Relaxed point defects in OsBeSi (I4mm)

Each is one defect in a periodic cell, named by the atoms that it adds and removes. Nearby atoms may have rearranged, and its site needn't be the most stable one. Unless it was free, the lattice is the bulk crystal's, which may come from another functional.

One interstitial H atom (Be8HOs8Si8), relaxed in r2SCAN with the lattice free:
25
Lattice="-6.0026 0 0 0 -6.0072 0 0 0 7.5984" pbc="T T T"
Si -4.53 -4.447 1.246
Si -4.53 -1.508 1.246
Si -1.529 -4.447 1.258
Si -1.529 -1.508 1.258
Be -2.877 -5.981 2.481
Be -0.181 -5.981 2.481
Be -3.026 -2.977 2.517
Be -0.031 -2.977 2.517
H -4.53 -5.981 2.849
Os -4.53 -4.455 3.77
Os -1.529 -4.47 3.775
Os -4.53 -1.5 3.77
Os -1.529 -1.484 3.775
Si -3.008 -5.981 5.098
Si -0.049 -5.981 5.098
Si -3.02 -2.977 5.087
Si -0.037 -2.977 5.087
Be -4.53 -4.485 6.318
Be -1.529 -4.481 6.325
Be -4.53 -1.469 6.318
Be -1.529 -1.473 6.325
Os -3.025 -5.981 7.58
Os -0.032 -5.981 7.58
Os -3.028 -2.977 7.56
Os -0.029 -2.977 7.56
